Relaxed structures from a DFT study of CH2CCH adsorbed on Al/Sc-terminated Al3Sc(111)

They can include metastable forms and reference structures, such as a clean host or a free molecule. Learned potentials proposed many of the starting structures, and made any amorphous part.

A slab (Al48C3H3Sc16), relaxed in rev-vdW-DF2 with the first 32 atoms held:
70
Lattice="11.5808 0 0 -5.7904 10.0292 0 0 0 22.5" pbc="T T F"
Sc 0 0 6
Al 2.895 0 6
Sc 5.79 0 6
Al 8.686 0 6
Al -1.448 2.507 6
Al 1.448 2.507 6
Al 4.343 2.507 6
Al 7.238 2.507 6
Sc -2.895 5.015 6
Al 0 5.015 6
Sc 2.895 5.015 6
Al 5.79 5.015 6
Al -4.343 7.522 6
Al -1.448 7.522 6
Al 1.448 7.522 6
Al 4.343 7.522 6
Al 1.448 0.836 8.364
Al 4.343 0.836 8.364
Al 7.238 0.836 8.364
Al 10.133 0.836 8.364
Sc 0 3.343 8.364
Al 2.895 3.343 8.364
Sc 5.79 3.343 8.364
Al 8.686 3.343 8.364
Al -1.448 5.85 8.364
Al 1.448 5.85 8.364
Al 4.343 5.85 8.364
Al 7.238 5.85 8.364
Sc -2.895 8.358 8.364
Al 0 8.358 8.364
Sc 2.895 8.358 8.364
Al 5.79 8.358 8.364
Al -0.026 1.679 10.735
Al 5.801 1.685 10.726
Sc 8.672 1.677 10.733
Al -1.449 4.164 10.743
Sc 5.796 6.704 10.705
Al 1.467 9.18 10.737
Sc 2.905 1.688 10.779
Al 1.386 4.152 10.818
Al 4.373 4.17 10.765
Al 7.198 4.172 10.754
Al -2.89 6.731 10.758
Sc -0.003 6.679 10.762
Al 2.902 6.69 10.752
Al -4.318 9.192 10.755
Al -1.478 9.183 10.766
Al 4.292 9.165 10.764
Sc 5.799 0.016 13.032
Sc 8.667 5.03 13.025
Sc 5.757 9.997 13.032
Sc 2.94 4.97 13.089
Al 1.532 7.615 13.133
Al 1.327 2.389 13.208
Al -1.452 2.528 13.188
Al 7.214 2.524 13.245
Al 4.461 2.558 13.249
Al 5.857 5.062 13.185
Al 4.336 7.53 13.238
Al -1.496 7.553 13.249
Al -2.913 10.001 13.221
Al -4.325 7.552 13.262
Al 2.887 10.024 13.252
Al -0.138 5.12 13.419
C 1.949 3.643 14.666
C 1.236 4.83 14.82
C 3.32 3.395 15.061
H 3.547 2.344 15.327
H 1.523 5.549 15.608
H 3.819 4.082 15.764

A slab (Al48C3H3Sc16), relaxed in rev-vdW-DF2 with the first 32 atoms held:
70
Lattice="11.5808 0 0 -5.7904 10.0292 0 0 0 22.5" pbc="T T F"
Sc 0 0 6
Al 2.895 0 6
Sc 5.79 0 6
Al 8.686 0 6
Al -1.448 2.507 6
Al 1.448 2.507 6
Al 4.343 2.507 6
Al 7.238 2.507 6
Sc -2.895 5.015 6
Al 0 5.015 6
Sc 2.895 5.015 6
Al 5.79 5.015 6
Al -4.343 7.522 6
Al -1.448 7.522 6
Al 1.448 7.522 6
Al 4.343 7.522 6
Al 1.448 0.836 8.364
Al 4.343 0.836 8.364
Al 7.238 0.836 8.364
Al 10.133 0.836 8.364
Sc 0 3.343 8.364
Al 2.895 3.343 8.364
Sc 5.79 3.343 8.364
Al 8.686 3.343 8.364
Al -1.448 5.85 8.364
Al 1.448 5.85 8.364
Al 4.343 5.85 8.364
Al 7.238 5.85 8.364
Sc -2.895 8.358 8.364
Al 0 8.358 8.364
Sc 2.895 8.358 8.364
Al 5.79 8.358 8.364
Sc 2.9 1.703 10.719
Sc 8.682 1.661 10.689
Al 4.336 4.173 10.719
Al -2.873 6.65 10.728
Sc 0.018 6.682 10.727
Al 2.885 6.698 10.722
Sc 5.783 6.681 10.699
Al -4.357 9.23 10.718
Al -0.01 1.675 10.825
Al 5.798 1.722 10.771
Al 1.377 4.143 10.767
Al -1.455 4.168 10.832
Al 7.219 4.17 10.824
Al -1.482 9.179 10.799
Al 1.483 9.178 10.761
Al 4.314 9.166 10.821
Al -4.023 7.747 12.928
Sc 5.842 0.028 13.04
Sc 2.855 4.998 13.003
Al 7.255 2.514 13.211
Al 5.696 4.981 13.219
Sc 5.839 9.878 13.191
Al 2.913 10.028 13.219
Al 2.999 0.095 13.273
Al -1.438 2.513 13.275
Al 1.41 2.495 13.281
Al 4.381 2.553 13.263
Al -0.024 4.985 13.274
Sc 8.602 5.117 13.26
Al 1.493 7.542 13.259
Al 4.264 7.48 13.288
Al -1.338 7.575 13.26
C 6.07 7.712 14.354
C 6.641 6.334 14.493
H 6.147 8.297 15.298
C 7.584 5.972 15.442
H 7.8 4.908 15.643
H -3.587 6.679 16.172

A slab (Al48C3H3Sc16), relaxed in rev-vdW-DF2 with the first 32 atoms held:
70
Lattice="11.5808 0 0 -5.7904 10.0292 0 0 0 22.5" pbc="T T F"
Sc 0 0 6
Al 2.895 0 6
Sc 5.79 0 6
Al 8.686 0 6
Al -1.448 2.507 6
Al 1.448 2.507 6
Al 4.343 2.507 6
Al 7.238 2.507 6
Sc -2.895 5.015 6
Al 0 5.015 6
Sc 2.895 5.015 6
Al 5.79 5.015 6
Al -4.343 7.522 6
Al -1.448 7.522 6
Al 1.448 7.522 6
Al 4.343 7.522 6
Al 1.448 0.836 8.364
Al 4.343 0.836 8.364
Al 7.238 0.836 8.364
Al 10.133 0.836 8.364
Sc 0 3.343 8.364
Al 2.895 3.343 8.364
Sc 5.79 3.343 8.364
Al 8.686 3.343 8.364
Al -1.448 5.85 8.364
Al 1.448 5.85 8.364
Al 4.343 5.85 8.364
Al 7.238 5.85 8.364
Sc -2.895 8.358 8.364
Al 0 8.358 8.364
Sc 2.895 8.358 8.364
Al 5.79 8.358 8.364
Sc 2.905 1.67 10.745
Al 5.797 1.69 10.747
Sc 8.687 1.687 10.708
Al 4.366 4.171 10.734
Al -2.914 6.695 10.734
Al 2.908 6.707 10.737
Sc 5.784 6.702 10.738
Al -4.347 9.187 10.73
Al 0.009 1.715 10.765
Al -1.422 4.169 10.751
Al 1.424 4.165 10.759
Al 7.19 4.155 10.761
Sc 0.016 6.689 10.78
Al -1.508 9.153 10.809
Al 1.462 9.18 10.803
Al 4.305 9.192 10.757
Sc -0.002 0.012 13.031
Sc 2.911 5.014 13.029
Sc 8.658 4.978 13.028
Sc 5.72 0.022 13.094
Al 4.402 2.63 13.149
Al 8.711 0.047 13.171
Al 7.213 2.526 13.242
Al -0.015 4.95 13.202
Al -1.529 7.383 13.207
Al 4.326 7.537 13.22
Al -4.312 7.559 13.191
Al 2.837 0.083 13.283
Al -1.43 2.522 13.265
Al 1.425 2.519 13.271
Al 5.79 5.022 13.252
Al 1.58 7.495 13.371
C -0.748 8.546 14.665
C 0.627 8.444 14.831
C -1.612 9.643 15.075
H -2.622 9.336 15.402
H 1.134 8.987 15.649
H 4.576 0.384 15.756

A slab (Al48C3H3Sc16), relaxed in rev-vdW-DF2 with the first 32 atoms held:
70
Lattice="11.5808 0 0 -5.7904 10.0292 0 0 0 22.5" pbc="T T F"
Sc 0 0 6
Al 2.895 0 6
Sc 5.79 0 6
Al 8.686 0 6
Al -1.448 2.507 6
Al 1.448 2.507 6
Al 4.343 2.507 6
Al 7.238 2.507 6
Sc -2.895 5.015 6
Al 0 5.015 6
Sc 2.895 5.015 6
Al 5.79 5.015 6
Al -4.343 7.522 6
Al -1.448 7.522 6
Al 1.448 7.522 6
Al 4.343 7.522 6
Al 1.448 0.836 8.364
Al 4.343 0.836 8.364
Al 7.238 0.836 8.364
Al 10.133 0.836 8.364
Sc 0 3.343 8.364
Al 2.895 3.343 8.364
Sc 5.79 3.343 8.364
Al 8.686 3.343 8.364
Al -1.448 5.85 8.364
Al 1.448 5.85 8.364
Al 4.343 5.85 8.364
Al 7.238 5.85 8.364
Sc -2.895 8.358 8.364
Al 0 8.358 8.364
Sc 2.895 8.358 8.364
Al 5.79 8.358 8.364
Al -0.015 1.696 10.709
Sc 2.908 1.667 10.689
Sc 0 6.686 10.739
Sc 5.797 6.686 10.721
Al 5.792 1.707 10.766
Sc 8.687 1.666 10.753
Al -1.438 4.161 10.784
Al 1.413 4.181 10.753
Al 4.346 4.191 10.784
Al 7.194 4.16 10.767
Al -2.905 6.731 10.758
Al 2.908 6.709 10.797
Al -4.345 9.183 10.766
Al -1.477 9.171 10.762
Al 1.476 9.175 10.767
Al 4.322 9.172 10.786
Sc 5.79 0.003 13.047
Al 1.657 2.348 12.959
Sc 8.58 5.074 13.037
Sc -0.022 0.163 13.132
Al 4.417 2.515 13.206
Sc 2.78 4.959 13.203
Al -0.18 5.117 13.194
Al 1.466 7.571 13.198
Al -2.86 9.941 13.175
Al 2.868 9.999 13.216
Al 7.184 2.554 13.309
Al 9.969 2.6 13.295
Al 5.713 5.027 13.283
Al -1.518 7.544 13.285
Al 4.31 7.55 13.285
Al 7.187 7.594 13.277
C 0.179 2.377 14.335
C 0.742 3.775 14.446
H 0.246 1.816 15.29
C 1.66 4.166 15.41
H 1.874 5.232 15.587
H 2.049 3.475 16.167

A slab (Al48C3H3Sc16), relaxed in rev-vdW-DF2 with the first 32 atoms held:
70
Lattice="11.5808 0 0 -5.7904 10.0292 0 0 0 22.5" pbc="T T F"
Sc 0 0 6
Al 2.895 0 6
Sc 5.79 0 6
Al 8.686 0 6
Al -1.448 2.507 6
Al 1.448 2.507 6
Al 4.343 2.507 6
Al 7.238 2.507 6
Sc -2.895 5.015 6
Al 0 5.015 6
Sc 2.895 5.015 6
Al 5.79 5.015 6
Al -4.343 7.522 6
Al -1.448 7.522 6
Al 1.448 7.522 6
Al 4.343 7.522 6
Al 1.448 0.836 8.364
Al 4.343 0.836 8.364
Al 7.238 0.836 8.364
Al 10.133 0.836 8.364
Sc 0 3.343 8.364
Al 2.895 3.343 8.364
Sc 5.79 3.343 8.364
Al 8.686 3.343 8.364
Al -1.448 5.85 8.364
Al 1.448 5.85 8.364
Al 4.343 5.85 8.364
Al 7.238 5.85 8.364
Sc -2.895 8.358 8.364
Al 0 8.358 8.364
Sc 2.895 8.358 8.364
Al 5.79 8.358 8.364
Al 0.002 1.706 10.739
Sc 2.9 1.665 10.739
Al 5.78 1.68 10.734
Sc 8.687 1.686 10.746
Al -1.434 4.182 10.742
Al 4.334 4.17 10.73
Sc 0.01 6.688 10.706
Al -4.324 9.2 10.734
Al 1.399 4.156 10.76
Al 7.169 4.152 10.809
Al -2.901 6.714 10.804
Al 2.893 6.724 10.758
Sc 5.796 6.706 10.778
Al -1.471 9.17 10.755
Al 1.483 9.188 10.757
Al 4.315 9.187 10.761
Sc 0.007 0.018 13.03
Sc 2.852 5.012 13.033
Sc 0.01 10.023 13.03
Sc 8.672 4.942 13.094
Al -1.312 2.501 13.15
Al 4.389 2.521 13.195
Al 0.003 4.976 13.233
Al 5.639 5.014 13.19
Al -1.382 7.531 13.178
Al 4.285 7.548 13.203
Al -2.892 10 13.223
Al 7.283 2.415 13.299
Al 1.465 2.506 13.267
Al 1.467 7.543 13.258
Al 2.892 10.001 13.269
Al -4.31 7.651 13.357
C 7.027 5.114 14.662
C 7.625 6.357 14.822
C 7.543 3.82 15.081
H 6.771 3.103 15.413
H -3.236 6.533 15.641
H 8.41 3.782 15.762
